Relaxed structures: P21/m Zn3Mo2O9(001) on P-31m PbSb2O6(10-11)

2 cells of Zn3Mo2O9(001) on 3 of PbSb2O6(10-11), with [110] along [1-10-1]; the film is strained by +3.2% and −0.5% in the plane and −1.1% along its normal. The learned potential PET-MAD placed the film on the substrate, for up to three pairs of terminations. DFT then relaxed up to 6 Å on each side of the interface, with the rest of the substrate held and the rest of the film rigid, and the same atoms of each slab alone.

The interface (24 Mo, 216 O, 18 Pb, 36 Sb and 36 Zn atoms), relaxed in r2SCAN+rVV10:
330
Lattice="-7.9699 -7.0566 0 7.9699 -7.0566 0 0 0 56" pbc="T T F"
O -1.534 -11.132 7.204
O -4.191 -4.076 7.204
O 1.122 -4.076 7.204
O -3.123 -6.812 7.294
O 2.19 -6.812 7.294
O 7.504 -6.812 7.294
Sb -0.001 -12.167 7.919
O 1.042 -10.464 7.893
Sb -2.658 -5.11 7.919
Sb 2.656 -5.11 7.919
O -1.614 -3.407 7.893
O 3.699 -3.407 7.893
Pb -5.054 -7.88 8.24
Pb 0.26 -7.88 8.24
Pb 5.573 -7.88 8.24
O -6.205 -5.714 8.677
O -0.892 -5.713 8.677
O 4.421 -5.713 8.677
Sb -2.603 -10.994 8.844
Sb 2.71 -10.994 8.844
Sb 0.054 -3.937 8.844
O -2.007 -9.138 9.285
O 3.306 -9.138 9.285
O 0.65 -2.082 9.285
O -1 -11.974 9.596
O -3.656 -4.917 9.596
O 1.657 -4.917 9.596
O -4.318 -8.009 10.588
O 0.995 -8.009 10.588
O 6.309 -8.009 10.588
O -3.32 -10.801 10.717
O 1.994 -10.801 10.717
O -0.663 -3.745 10.717
Sb -2.65 -8.982 11.166
Sb 2.663 -8.982 11.166
Sb 0.007 -1.926 11.166
O -6.972 -7.279 11.479
O -1.659 -7.279 11.479
O 3.654 -7.279 11.479
Pb 0.033 -11.973 11.82
Pb -2.624 -4.916 11.82
Pb 2.689 -4.916 11.82
O -1.008 -9.674 12.068
O 4.305 -9.674 12.068
O 1.649 -2.618 12.068
Sb -5.313 -7.973 12.349
Sb 0 -7.973 12.349
Sb 5.313 -7.973 12.349
O -4.672 -6.135 12.79
O 0.641 -6.134 12.79
O 5.954 -6.134 12.79
O -3.664 -8.95 12.91
O 1.649 -8.95 12.91
O -1.008 -1.894 12.91
O 1.008 -12.053 14.114
O -1.649 -4.996 14.114
O 3.664 -4.996 14.114
O -5.954 -7.812 14.233
O -0.641 -7.812 14.233
O 4.672 -7.812 14.233
Sb -5.313 -5.973 14.675
Sb 0 -5.973 14.675
Sb 5.313 -5.973 14.675
O -1.649 -11.329 14.955
O -4.305 -4.272 14.955
O 1.008 -4.272 14.955
Pb -2.657 -9.001 15.256
Pb 2.657 -9.001 15.256
Pb 0 -1.945 15.256
O -3.664 -6.674 15.557
O 1.649 -6.674 15.557
O 6.962 -6.674 15.557
Sb 0 -12.03 15.837
Sb -2.657 -4.973 15.837
Sb 2.657 -4.973 15.837
O 0.641 -10.191 16.279
O -2.016 -3.134 16.279
O 3.297 -3.134 16.279
O -6.321 -5.95 16.398
O -1.008 -5.95 16.398
O 4.305 -5.95 16.398
O -1.649 -9.052 17.602
O 3.664 -9.052 17.602
O 1.008 -1.996 17.602
O -0.641 -11.868 17.722
O -3.297 -4.812 17.722
O 2.016 -4.812 17.722
Sb 0 -10.029 18.163
Sb -2.657 -2.973 18.163
Sb 2.657 -2.973 18.163
O -4.305 -8.329 18.444
O 1.008 -8.329 18.444
O 6.321 -8.328 18.444
Pb -5.313 -6.001 18.745
Pb 0 -6.001 18.745
Pb 5.313 -6.001 18.745
O -3.664 -10.73 19.045
O 1.649 -10.73 19.045
O -1.008 -3.673 19.045
Sb -2.657 -9.029 19.326
Sb 2.657 -9.029 19.326
Sb 0 -1.972 19.326
O -7.329 -7.19 19.767
O -2.016 -7.19 19.767
O 3.297 -7.19 19.767
O -1.008 -10.006 19.887
O 4.305 -10.006 19.887
O 1.649 -2.949 19.887
O -4.305 -6.052 21.091
O 1.008 -6.052 21.091
O 6.321 -6.052 21.091
O -3.297 -8.868 21.21
O 2.016 -8.868 21.21
O -0.641 -1.811 21.21
Sb 0 -14.085 21.652
Sb -2.657 -7.029 21.652
Sb 2.657 -7.029 21.652
O 0.993 -12.378 21.886
O -1.65 -5.33 21.943
O 3.659 -5.331 21.921
Pb -0.01 -10.052 22.224
Pb -2.646 -2.999 22.233
Pb 2.652 -3.018 22.21
O -6.315 -7.71 22.525
O -1.014 -7.724 22.538
O 4.317 -7.735 22.505
Sb -5.336 -5.994 22.796
Sb 0.011 -6.019 22.81
Sb 5.298 -6.031 22.813
O -2.031 -11.25 23.231
O 3.219 -11.179 23.2
O 0.653 -4.173 23.254
O -3.666 -6.955 23.396
O 1.655 -7.004 23.366
O 6.965 -6.998 23.39
O -4.302 -10.078 24.495
O 1.011 -9.981 24.65
O -6.061 -5.803 24.63
O -1.632 -3.051 24.567
O -0.533 -5.891 24.703
O 4.651 -5.884 24.689
Sb -2.693 -11.1 25.111
Sb 2.622 -11.054 25.098
Sb 0.026 -4.021 25.147
O 0.954 -2.268 25.44
O -1.708 -9.407 25.456
O 3.631 -9.376 25.573
Pb -2.717 -7.072 25.643
Pb 7.826 -7.049 25.68
Pb 2.296 -7.078 25.849
O -3.672 -4.758 25.788
O -0.995 -11.779 25.922
O 1.694 -4.599 26.064
Sb 2.688 -2.824 26.221
Sb -0.033 -10.06 26.344
Sb -2.65 -3.073 26.295
O -4.664 -8.084 26.545
O 1.636 -11.151 26.848
O -1.069 -4.171 26.776
O 4.244 -3.974 26.799
O 6.063 -8.488 26.956
O 0.348 -8.274 26.954
O -0.695 -10.341 28.234
O 2.962 -6.478 28.2
O -3.116 -3.858 28.186
O 2.521 -2.671 28.24
O -0.577 -13.386 28.315
Zn 2.859 -11.362 28.449
O 2.76 -9.286 28.543
O -4.928 -6.356 28.48
O -2.738 -8.146 28.573
Zn -0.699 -7.958 28.576
Zn 3.269 -4.549 28.605
O -0.731 -5.99 28.677
Mo -4.484 -8.027 28.762
Zn -1.148 -1.228 28.769
Mo -1.527 -4.468 29.047
Mo -1.176 -11.91 29.087
O -0.418 -3.14 29.174
Mo 3.364 -7.854 29.326
O 5.078 -4.92 29.286
O 5.079 -8.03 29.655
O 2.374 -11.471 30.323
O -0.267 -8.259 30.428
O 2.531 -4.606 30.406
O -4.783 -8.227 30.486
O -0.167 -0.863 30.476
O -0.594 -11.802 30.707
O -2.144 -4.693 30.678
O 2.591 -7.695 30.886
Mo 2.536 -11.585 32.063
Mo 2.35 -4.519 32.135
Mo -0.573 -8.18 32.156
Mo -0.571 -1.023 32.165
O 0.615 -4.526 32.443
Zn -1.321 -4.57 32.45
O -1.572 -2.453 32.515
Zn -1.028 -11.658 32.642
O -1.541 -9.613 32.596
Zn -5.037 -8.08 32.573
O -1.506 -6.741 32.59
O -4.608 -6.038 32.564
O 3.405 -10.15 32.673
O 6.464 -6.638 32.673
O 3.179 -3.058 32.743
O 0.94 -11.584 32.765
Zn 2.88 -8.04 32.777
O 3.17 -5.896 32.902
O 0.958 -8.188 33.035
O 0.958 -1.132 33.035
O -2.262 -11.616 34.164
Zn -3.045 -9.835 34.206
O -3.831 -8.056 34.25
O 4.139 -8.055 34.25
Zn -3.045 -6.309 34.211
Zn 4.925 -6.309 34.211
O -2.262 -4.559 34.164
Zn -3.045 -2.778 34.206
O 0.922 -11.503 35.387
O 0.922 -4.446 35.387
O -1.413 -9.475 35.644
O -1.248 -6.639 35.633
O 6.721 -6.639 35.633
O -1.413 -2.418 35.644
Zn -1.019 -11.589 35.689
Zn -1.019 -4.532 35.689
O 3.481 -10.209 35.807
O -4.629 -5.999 35.802
O 3.341 -5.999 35.802
O 3.481 -3.153 35.807
Zn -4.858 -8.088 35.93
Zn 3.112 -8.088 35.93
O 1.165 -8.196 36.125
O 1.164 -1.14 36.125
Mo 2.453 -11.584 36.26
Mo 2.454 -4.528 36.26
Mo -0.577 -8.097 36.393
Mo -0.577 -1.04 36.393
O -1.215 -11.607 37.621
O -1.215 -4.55 37.621
O -4.187 -8.089 37.764
O 3.783 -8.089 37.764
O 2.123 -11.579 37.987
O 2.123 -4.523 37.987
O -0.862 -8.067 38.126
O -0.862 -1.01 38.126
Mo -1.495 -11.572 39.355
Mo -1.495 -4.516 39.355
Mo -4.521 -8.089 39.49
Mo 3.449 -8.089 39.49
O -3.234 -4.401 39.63
O 4.735 -4.401 39.63
Zn 2.789 -11.582 39.823
Zn 2.789 -4.525 39.823
O 2.407 -9.454 39.941
O 2.407 -2.397 39.941
O -5.394 -6.612 39.95
O 2.576 -6.611 39.95
O -0.831 -13.035 40.112
O -0.648 -10.2 40.099
Zn -1.054 -8.08 40.059
O -0.831 -5.978 40.112
O -0.648 -3.143 40.099
Zn -1.054 -1.024 40.059
O -2.993 -8.188 40.368
O 4.977 -8.188 40.368
O 1.758 -11.616 41.498
Zn 0.975 -9.835 41.539
Zn -6.996 -6.309 41.544
Zn 0.974 -6.309 41.544
O 1.757 -4.559 41.498
Zn 0.975 -2.778 41.539
O 0.189 -8.055 41.583
O 0.189 -0.999 41.583
O -3.029 -4.446 42.721
O 4.941 -4.446 42.721
O 2.607 -9.475 42.978
O -5.199 -6.639 42.967
O 2.771 -6.639 42.967
Zn -4.969 -4.532 43.022
Zn 3 -4.532 43.022
O 2.607 -2.418 42.978
O -0.61 -13.055 43.136
O -0.469 -10.209 43.14
O -0.61 -5.999 43.136
O -0.469 -3.153 43.14
Zn -0.839 -8.088 43.263
Zn -0.839 -1.031 43.263
O -2.786 -8.196 43.459
O 5.184 -8.196 43.459
Mo -1.497 -11.584 43.594
Mo -1.497 -4.528 43.594
Mo -4.528 -8.097 43.726
Mo 3.442 -8.097 43.726
O 2.769 -11.588 44.955
O 2.769 -4.531 44.955
O -0.076 -8.079 45.065
O -0.076 -1.022 45.065
O -1.838 -11.58 45.311
O -1.838 -4.523 45.311
O -4.803 -8.07 45.453
O 3.167 -8.07 45.453
Mo 2.488 -11.593 46.683
Mo 2.488 -4.537 46.683
Mo -0.417 -8.07 46.785
Mo -0.417 -1.013 46.785
O 0.761 -11.595 46.99
O 0.761 -4.538 46.99
Zn -1.169 -11.598 47.172
O -1.363 -9.5 47.244
O -1.368 -6.636 47.23
O 6.602 -6.636 47.23
Zn -1.169 -4.542 47.172
O -1.363 -2.444 47.244
O 3.222 -10.166 47.438
Zn -4.967 -8.067 47.42
Zn 3.003 -8.067 47.42
O -4.747 -5.968 47.431
O 3.223 -5.968 47.431
O 3.222 -3.109 47.438
O 1.084 -8.065 47.692
O 1.084 -1.008 47.692
Zn -2.984 -9.834 48.599
Zn -2.984 -6.303 48.596
Zn 4.986 -6.303 48.596
Zn -2.984 -2.777 48.599
O -2.373 -11.596 48.691
O -2.373 -4.54 48.691
O -3.57 -8.068 48.758
O 4.4 -8.067 48.758

The strained slab of P21/m Zn3Mo2O9(001) alone (24 Mo, 108 O and 36 Zn atoms), relaxed in r2SCAN+rVV10:
168
Lattice="-7.9699 -7.0566 0 7.9699 -7.0566 0 0 0 34.56" pbc="T T F"
O -3.136 -4.566 6.919
O 4.835 -4.567 6.92
O -0.732 -13.155 7.208
O -0.732 -10.1 7.221
O 2.624 -9.599 7.202
O -5.346 -6.569 7.211
O 2.623 -6.568 7.211
O -0.734 -6.099 7.209
O -0.734 -3.043 7.223
O 2.624 -2.544 7.202
Zn -4.991 -4.556 7.412
Zn 2.98 -4.556 7.411
O -2.947 -8.089 7.588
Zn -1.023 -8.098 7.583
O 5.024 -8.087 7.586
Zn -1.023 -1.041 7.582
Mo -1.542 -11.63 7.675
Mo -1.544 -4.573 7.675
Mo -4.685 -8.088 7.883
Mo 3.285 -8.086 7.883
O 2.661 -11.597 9.292
O -0.21 -8.098 9.33
O 2.669 -4.54 9.293
O -0.21 -1.041 9.33
O -1.768 -11.642 9.42
O -1.772 -4.585 9.42
O -4.913 -8.092 9.629
O 3.059 -8.09 9.629
Mo 2.403 -11.601 11.018
Mo -0.572 -8.12 11.05
Mo 2.404 -4.544 11.018
Mo -0.572 -1.063 11.05
Zn -1.284 -11.629 11.317
O 0.668 -11.591 11.299
Zn -1.284 -4.573 11.317
O 0.667 -4.534 11.292
O -1.586 -9.523 11.453
O -1.512 -6.678 11.49
O 6.458 -6.678 11.49
O -1.586 -2.466 11.453
Zn -5.06 -8.086 11.581
Zn 2.91 -8.085 11.581
O 3.213 -10.183 11.721
O -4.793 -5.989 11.702
O 3.175 -5.989 11.704
O 3.212 -3.127 11.722
O 0.964 -8.19 11.909
O 0.964 -1.133 11.909
O -2.255 -11.618 13.039
O -2.255 -4.561 13.039
Zn -3.038 -9.836 13.08
O -3.824 -8.057 13.124
O 4.146 -8.057 13.124
Zn -3.039 -6.311 13.085
Zn 4.931 -6.311 13.085
Zn -3.038 -2.78 13.08
O 0.928 -11.504 14.261
O 0.928 -4.448 14.261
O -1.406 -9.476 14.518
O -1.242 -6.64 14.507
O 6.728 -6.64 14.507
O -1.406 -2.42 14.518
Zn -1.012 -11.59 14.563
Zn -1.012 -4.534 14.563
O 3.488 -10.211 14.681
O -4.622 -6 14.676
O 3.348 -6 14.676
O 3.488 -3.154 14.681
Zn -4.851 -8.09 14.804
Zn 3.118 -8.09 14.804
O 1.171 -8.198 14.999
O 1.171 -1.141 14.999
Mo 2.46 -11.586 15.134
Mo 2.46 -4.529 15.134
Mo -0.571 -8.098 15.267
Mo -0.571 -1.042 15.267
O -1.209 -11.608 16.495
O -1.209 -4.552 16.495
O -4.18 -8.091 16.637
O 3.789 -8.091 16.637
O 2.129 -11.581 16.861
O 2.129 -4.524 16.861
O -0.855 -8.069 17
O -0.855 -1.012 17
Mo -1.488 -11.574 18.229
Mo -1.488 -4.517 18.229
Mo -4.514 -8.091 18.364
Mo 3.456 -8.091 18.364
O -3.228 -4.402 18.504
O 4.742 -4.402 18.504
Zn 2.796 -11.583 18.697
Zn 2.796 -4.527 18.697
O 2.414 -9.456 18.815
O -5.387 -6.613 18.824
O 2.583 -6.613 18.824
O 2.414 -2.399 18.815
Zn -1.048 -8.082 18.933
Zn -1.048 -1.025 18.933
O -0.825 -13.036 18.986
O -0.641 -10.201 18.973
O -0.825 -5.98 18.986
O -0.641 -3.145 18.973
O -2.986 -8.19 19.242
O 4.984 -8.19 19.242
O 1.764 -11.618 20.372
Zn 0.981 -9.836 20.413
Zn -6.989 -6.311 20.418
Zn 0.981 -6.311 20.418
O 1.764 -4.561 20.372
Zn 0.981 -2.78 20.413
O 0.195 -8.057 20.457
O 0.195 -1 20.457
O -3.022 -4.448 21.594
O 4.947 -4.448 21.594
O -5.192 -6.64 21.841
O 2.777 -6.64 21.841
O 2.613 -9.476 21.852
Zn -4.963 -4.534 21.896
Zn 3.007 -4.534 21.896
O 2.613 -2.42 21.852
O -0.603 -13.057 22.01
O -0.463 -10.211 22.014
O -0.603 -6 22.01
O -0.463 -3.154 22.014
Zn -0.832 -8.09 22.137
Zn -0.832 -1.033 22.137
O -2.779 -8.198 22.333
O 5.19 -8.198 22.333
Mo -1.49 -11.586 22.468
Mo -1.49 -4.529 22.468
Mo -4.521 -8.098 22.6
Mo 3.449 -8.098 22.6
O 2.776 -11.59 23.829
O 2.776 -4.533 23.829
O -0.069 -8.081 23.939
O -0.069 -1.024 23.939
O -1.831 -11.581 24.185
O -1.831 -4.525 24.185
O -4.796 -8.072 24.327
O 3.173 -8.072 24.327
Mo 2.495 -11.595 25.556
Mo 2.495 -4.538 25.556
Mo -0.411 -8.071 25.659
Mo -0.411 -1.015 25.659
O 0.767 -11.596 25.864
O 0.767 -4.54 25.864
Zn -1.162 -11.6 26.046
Zn -1.162 -4.543 26.046
O -1.356 -9.502 26.118
O -1.361 -6.638 26.103
O 6.609 -6.638 26.103
O -1.356 -2.445 26.118
O 3.229 -10.167 26.312
Zn -4.96 -8.069 26.294
Zn 3.009 -8.068 26.294
O -4.74 -5.969 26.305
O 3.23 -5.969 26.305
O 3.229 -3.111 26.312
O 1.091 -8.067 26.566
O 1.091 -1.01 26.566
Zn -2.978 -9.835 27.473
Zn -2.977 -6.305 27.47
Zn 4.993 -6.305 27.47
Zn -2.978 -2.779 27.473
O -2.367 -11.598 27.565
O -3.563 -8.069 27.633
O 4.407 -8.069 27.633
O -2.367 -4.541 27.565

The interface (24 Mo, 216 O, 18 Pb, 36 Sb and 36 Zn atoms), relaxed in r2SCAN+rVV10:
330
Lattice="-7.9699 -7.0566 0 7.9699 -7.0566 0 0 0 56" pbc="T T F"
O -1.534 -11.132 7.031
O -4.191 -4.076 7.031
O 1.122 -4.076 7.031
O -3.123 -6.812 7.122
O 2.19 -6.812 7.122
O 7.504 -6.812 7.122
Sb -0.001 -12.167 7.747
O 1.042 -10.464 7.721
Sb -2.658 -5.11 7.747
Sb 2.656 -5.11 7.747
O -1.614 -3.407 7.721
O 3.699 -3.407 7.721
Pb -5.054 -7.88 8.067
Pb 0.26 -7.88 8.067
Pb 5.573 -7.88 8.067
O -6.205 -5.714 8.505
O -0.892 -5.713 8.505
O 4.421 -5.713 8.505
Sb -2.603 -10.994 8.672
Sb 2.71 -10.994 8.672
Sb 0.054 -3.937 8.672
O -2.007 -9.138 9.112
O 3.306 -9.138 9.112
O 0.65 -2.082 9.112
O -1 -11.974 9.424
O -3.656 -4.917 9.424
O 1.657 -4.917 9.424
O -4.318 -8.009 10.415
O 0.995 -8.009 10.415
O 6.309 -8.009 10.415
O -3.32 -10.801 10.544
O 1.994 -10.801 10.544
O -0.663 -3.745 10.544
Sb -2.65 -8.982 10.993
Sb 2.663 -8.982 10.993
Sb 0.007 -1.926 10.993
O -6.972 -7.279 11.306
O -1.659 -7.279 11.306
O 3.654 -7.279 11.306
Pb 0.033 -11.973 11.648
Pb -2.624 -4.916 11.648
Pb 2.689 -4.916 11.648
O -1.008 -9.674 11.896
O 4.305 -9.674 11.896
O 1.649 -2.618 11.896
Sb -5.313 -7.973 12.177
Sb 0 -7.973 12.177
Sb 5.313 -7.973 12.177
O -4.672 -6.135 12.618
O 0.641 -6.134 12.618
O 5.954 -6.134 12.618
O -3.664 -8.95 12.737
O 1.649 -8.95 12.737
O -1.008 -1.894 12.737
O 1.008 -12.053 13.941
O -1.649 -4.996 13.941
O 3.664 -4.996 13.941
O -5.954 -7.812 14.061
O -0.641 -7.812 14.061
O 4.672 -7.812 14.061
Sb -5.313 -5.973 14.502
Sb 0 -5.973 14.502
Sb 5.313 -5.973 14.502
O -1.649 -11.329 14.783
O -4.305 -4.272 14.783
O 1.008 -4.272 14.783
Pb -2.657 -9.001 15.084
Pb 2.657 -9.001 15.084
Pb 0 -1.945 15.084
O -3.664 -6.674 15.384
O 1.649 -6.674 15.384
O 6.962 -6.674 15.384
Sb 0 -12.03 15.665
Sb -2.657 -4.973 15.665
Sb 2.657 -4.973 15.665
O 0.641 -10.191 16.107
O -2.016 -3.134 16.107
O 3.297 -3.134 16.107
O -6.321 -5.95 16.226
O -1.008 -5.95 16.226
O 4.305 -5.95 16.226
O -1.649 -9.052 17.43
O 3.664 -9.052 17.43
O 1.008 -1.996 17.43
O -0.641 -11.868 17.549
O -3.297 -4.812 17.549
O 2.016 -4.812 17.549
Sb 0 -10.029 17.991
Sb -2.657 -2.973 17.991
Sb 2.657 -2.973 17.991
O -4.305 -8.329 18.272
O 1.008 -8.329 18.272
O 6.321 -8.328 18.272
Pb -5.313 -6.001 18.572
Pb 0 -6.001 18.572
Pb 5.313 -6.001 18.572
O -3.664 -10.73 18.873
O 1.649 -10.73 18.873
O -1.008 -3.673 18.873
Sb -2.657 -9.029 19.154
Sb 2.657 -9.029 19.154
Sb 0 -1.972 19.154
O -7.329 -7.19 19.595
O -2.016 -7.19 19.595
O 3.297 -7.19 19.595
O -1.008 -10.006 19.715
O 4.305 -10.006 19.715
O 1.649 -2.949 19.715
O -4.305 -6.052 20.919
O 1.008 -6.052 20.919
O 6.321 -6.052 20.919
O -3.297 -8.868 21.038
O 2.016 -8.868 21.038
O -0.641 -1.811 21.038
Sb 0 -14.085 21.48
Sb -2.657 -7.029 21.48
Sb 2.657 -7.029 21.48
O -1.644 -5.35 21.735
O 3.667 -5.326 21.738
O 1.005 -12.38 21.758
Pb 0.009 -10.069 22.04
Pb -2.705 -3.014 22.022
Pb 2.614 -3.017 21.974
O -6.295 -7.709 22.338
O 4.322 -7.727 22.329
O -1.02 -7.749 22.359
Sb -0.005 -6.063 22.628
Sb 5.306 -6.023 22.642
Sb -5.318 -5.996 22.657
O -1.981 -11.239 23.054
O -4.672 -4.171 23.128
O 0.564 -4.22 23.051
O 1.646 -6.989 23.218
O 6.988 -6.978 23.233
O -3.631 -6.949 23.239
O -4.275 -9.955 24.223
O 0.973 -10.127 24.329
O -1.792 -2.998 24.286
O -5.935 -5.87 24.54
O -0.782 -5.863 24.486
O 4.673 -5.821 24.489
Sb -2.673 -11.029 24.907
Sb -0.174 -3.982 24.877
Sb 2.616 -11.064 25.02
O 0.862 -2.267 24.953
O -1.713 -9.303 25.158
O 3.542 -9.312 25.322
Pb -2.678 -6.953 25.448
Pb 7.838 -7.077 25.539
O 1.488 -4.621 25.779
Sb 2.53 -2.959 25.791
Pb 2.454 -7.017 25.878
O -3.665 -4.619 25.91
O -1.086 -11.619 25.974
Sb 0.006 -9.927 26.038
Sb -2.672 -2.817 26.088
O 5.844 -8.049 26.405
O 4.024 -4.112 26.408
O 0.475 -8.211 26.616
O -1.074 -3.871 26.591
O 1.555 -11.003 26.678
O -5.226 -8.538 26.876
O -3.123 -2.827 28.036
Zn 4.77 -7.839 28.131
O 3.646 -6.351 28.107
O -2.729 -9.815 28.288
Zn -3.792 -8.298 28.266
O -4.152 -6.464 28.332
Zn -3.637 -4.692 28.337
Zn 4.468 -4.534 28.329
O 0.374 -10.085 29.235
O 0.375 -2.832 29.233
O -1.887 -12.13 29.528
O 6.174 -7.902 29.532
O -1.487 -7.671 29.532
O -1.899 -4.837 29.503
Zn -1.554 -2.877 29.516
Zn -1.468 -9.71 29.636
O 2.9 -4.253 29.649
O 2.716 -8.446 29.655
O 2.923 -11.327 29.772
Zn -5.371 -6.399 29.804
Zn 2.611 -6.396 29.768
O 0.655 -13.415 29.91
O -5.168 -8.505 29.886
Mo 1.887 -9.925 30.134
O 0.73 -5.978 30.095
Mo 1.857 -2.908 30.186
Mo 6.909 -6.426 30.277
Mo -1.006 -6.188 30.302
O -1.715 -9.928 31.518
O -1.739 -2.852 31.507
O 3.258 -6.401 31.649
O -4.724 -6.386 31.658
O 1.546 -9.881 31.858
O 1.482 -2.98 31.899
O 6.666 -6.409 32.008
O -1.38 -6.309 32.011
Mo -2.031 -9.885 33.237
Mo -2.031 -2.829 33.237
Mo -5.057 -6.402 33.372
Mo 2.913 -6.402 33.372
O -3.771 -9.77 33.513
O 4.199 -9.77 33.513
Zn 2.253 -9.895 33.706
Zn 2.253 -2.838 33.706
O 2.04 -11.981 33.833
O -6.099 -7.767 33.824
O 1.871 -7.767 33.824
O 2.04 -4.925 33.833
Zn -1.591 -6.393 33.941
Zn 6.379 -6.393 33.941
O -1.368 -11.348 33.995
O -1.184 -8.513 33.981
O -1.368 -4.291 33.995
O -1.184 -1.456 33.981
O -3.529 -6.502 34.251
O 4.441 -6.501 34.251
Zn 0.438 -11.679 35.426
O 1.221 -9.929 35.38
Zn 0.438 -8.148 35.421
Zn 0.438 -4.622 35.426
O 1.221 -2.872 35.38
Zn 0.438 -1.091 35.421
O -0.348 -13.425 35.465
O -0.348 -6.368 35.465
O -3.565 -9.816 36.603
O 4.404 -9.816 36.603
O 2.235 -12.008 36.849
O 2.235 -4.952 36.849
Zn 2.464 -9.902 36.904
O -5.9 -7.788 36.86
O 2.07 -7.788 36.86
Zn 2.464 -2.845 36.904
O -1.146 -11.368 37.018
O -1.006 -8.522 37.022
O -1.146 -4.312 37.018
O -1.006 -1.466 37.022
Zn -1.375 -6.401 37.146
Zn 6.595 -6.401 37.146
O -3.322 -6.509 37.341
O 4.647 -6.509 37.341
Mo -2.034 -9.897 37.476
Mo -2.033 -2.841 37.476
Mo -5.064 -6.41 37.609
Mo 2.906 -6.41 37.609
O 2.268 -9.92 38.837
O 2.267 -2.863 38.837
O -0.704 -13.459 38.979
O -0.704 -6.403 38.979
O -2.364 -9.892 39.202
O -2.364 -2.836 39.202
O -5.349 -6.38 39.342
O 2.621 -6.38 39.342
Mo 1.988 -9.885 40.57
Mo 1.988 -2.829 40.57
Mo -1.038 -6.402 40.705
Mo 6.932 -6.402 40.705
O 0.249 -9.77 40.846
O 0.248 -2.714 40.846
Zn -1.698 -9.895 41.039
Zn -1.698 -2.838 41.039
O -1.911 -11.981 41.166
O -2.08 -7.767 41.157
O 5.89 -7.767 41.157
O -1.911 -4.925 41.166
O 2.652 -11.348 41.328
O -5.135 -8.513 41.315
O 2.835 -8.513 41.315
Zn -5.541 -6.393 41.275
Zn 2.429 -6.393 41.275
O 2.651 -4.291 41.328
O 0.49 -13.558 41.584
O 0.49 -6.501 41.584
O -2.73 -9.929 42.714
O -2.73 -2.873 42.714
Zn -3.512 -8.148 42.755
Zn 4.457 -8.148 42.755
O -4.298 -6.368 42.799
O 3.671 -6.368 42.799
Zn -3.513 -4.622 42.76
Zn 4.457 -4.622 42.76
O 0.454 -9.816 43.936
O 0.454 -2.759 43.936
O -1.756 -11.999 44.128
O -1.782 -7.811 44.114
O 6.188 -7.811 44.114
O -1.756 -4.942 44.128
Zn -1.495 -9.905 44.266
Zn -1.495 -2.848 44.266
O 2.934 -11.316 44.357
O -4.978 -8.464 44.382
O 2.992 -8.464 44.382
O 2.934 -4.259 44.357
O -7.219 -6.391 44.545
Zn -5.266 -6.363 44.525
O 0.751 -6.391 44.545
Zn 2.704 -6.363 44.525
Mo 1.992 -9.874 44.793
Mo -0.985 -6.386 44.815
Mo 6.985 -6.386 44.815
Mo 1.992 -2.817 44.793
O -1.662 -9.901 46.22
O -1.662 -2.844 46.22
O -4.769 -6.351 46.416
O 3.201 -6.351 46.416
O 1.628 -9.889 46.511
O -1.243 -6.388 46.54
O 6.727 -6.388 46.54
O 1.628 -2.832 46.511
Mo -1.863 -9.904 47.971
Mo -1.863 -2.848 47.971
Mo -5.004 -6.361 48.16
Mo 2.966 -6.361 48.16
O -3.596 -9.903 48.298
Zn 2.45 -9.893 48.254
O 4.374 -9.903 48.298
Zn 2.45 -2.836 48.254
Zn -1.558 -6.379 48.423
Zn 6.412 -6.379 48.423
O 2.159 -11.888 48.624
O -1.199 -11.427 48.631
O -1.198 -8.386 48.639
O -5.808 -7.893 48.617
O 2.162 -7.893 48.617
O 2.159 -4.831 48.624
O -1.199 -4.37 48.631
O -1.198 -1.329 48.639
O -3.412 -6.368 48.918
O 4.558 -6.368 48.918
